Relaxed structures: F-43m BeS(110) on Fm-3m KI(110)

2 cells of BeS(110) on 1 of KI(110), with [001] along [1-10]; the film is strained by +1.9% and +1.9% in the plane and −0.7% along its normal. The learned potential PET-MAD placed the film on the substrate, for up to three pairs of terminations. DFT then relaxed up to 6 Å on each side of the interface, with the rest of the substrate held and the rest of the film rigid, and the same atoms of each slab alone.

The interface (22 Be, 8 I, 8 K and 22 S atoms), relaxed in r2SCAN+rVV10:
60
Lattice="4.9589 0 0 0 7.0129 0 0 0 50.4" pbc="T T F"
I 2.484 0 6.954
K 2.48 3.503 7.067
K 0.004 0.001 9.375
I 0 3.508 9.418
I 2.479 0 11.894
K 2.479 3.506 11.894
K 0 0 14.373
I 0 3.506 14.373
I 2.479 0 16.853
K 2.479 3.506 16.853
K 0 0 19.332
I 0 3.506 19.332
I 2.588 0.014 21.826
K 2.386 3.519 21.769
I 4.756 3.538 24.172
K 0.33 0.029 24.356
S 2.409 1.758 26.331
S 2.41 5.327 26.329
Be 3.554 3.541 26.393
Be 3.281 0.036 26.903
Be 1.193 1.822 28.029
S 4.908 3.543 28.029
Be 1.193 5.264 28.028
S 4.939 0.036 28.079
Be 3.659 0.038 29.799
S 2.433 1.795 29.772
Be 3.675 3.545 29.756
S 2.432 5.295 29.772
S 4.919 0.039 31.474
Be 1.188 1.791 31.474
S 4.919 3.545 31.474
Be 1.188 5.298 31.474
Be 3.668 0.038 33.182
S 2.44 1.792 33.182
Be 3.668 3.545 33.182
S 2.44 5.298 33.182
S 4.919 0.039 34.891
Be 1.188 1.791 34.891
S 4.919 3.545 34.891
Be 1.188 5.298 34.891
Be 3.668 0.038 36.599
S 2.44 1.792 36.599
Be 3.668 3.545 36.599
S 2.44 5.298 36.599
S 4.919 0.039 38.307
Be 1.188 1.791 38.307
S 4.919 3.545 38.307
Be 1.188 5.298 38.307
Be 3.663 0.038 39.988
S 2.433 1.791 40.015
Be 3.663 3.544 39.988
S 2.433 5.297 40.015
S 4.921 0.038 41.711
S 4.921 3.544 41.711
Be 1.185 1.791 41.754
Be 1.185 5.297 41.754
Be 3.322 0.036 42.997
Be 3.322 3.543 42.997
S 2.393 1.789 43.471
S 2.393 5.295 43.471

The strained slab of F-43m BeS(110) alone (22 Be and 22 S atoms), relaxed in r2SCAN+rVV10:
44
Lattice="4.9589 0 0 0 7.0129 0 0 0 30.24" pbc="T T F"
S 2.405 1.795 6.53
S 2.405 5.302 6.53
Be 3.343 0.042 6.985
Be 3.343 3.549 6.985
Be 1.19 1.796 8.238
Be 1.19 5.302 8.238
S 4.924 0.043 8.29
S 4.923 3.549 8.29
Be 3.666 0.043 10.015
S 2.43 1.796 9.995
Be 3.666 3.55 10.015
S 2.43 5.303 9.995
S 4.921 0.044 11.702
Be 1.19 1.797 11.702
S 4.921 3.55 11.702
Be 1.19 5.303 11.702
Be 3.67 0.043 13.411
S 2.442 1.797 13.411
Be 3.67 3.55 13.411
S 2.442 5.304 13.411
S 4.921 0.044 15.119
Be 1.19 1.797 15.119
S 4.921 3.55 15.119
Be 1.19 5.303 15.119
Be 3.67 0.043 16.828
S 2.442 1.797 16.828
Be 3.67 3.55 16.828
S 2.442 5.304 16.828
S 4.921 0.044 18.536
Be 1.19 1.797 18.536
S 4.921 3.55 18.536
Be 1.19 5.303 18.536
Be 3.665 0.043 20.217
S 2.434 1.796 20.243
Be 3.665 3.549 20.217
S 2.434 5.302 20.243
S 4.923 0.043 21.94
S 4.923 3.549 21.94
Be 1.186 1.796 21.983
Be 1.186 5.302 21.983
Be 3.323 0.041 23.226
Be 3.323 3.548 23.226
S 2.394 1.794 23.699
S 2.394 5.3 23.699
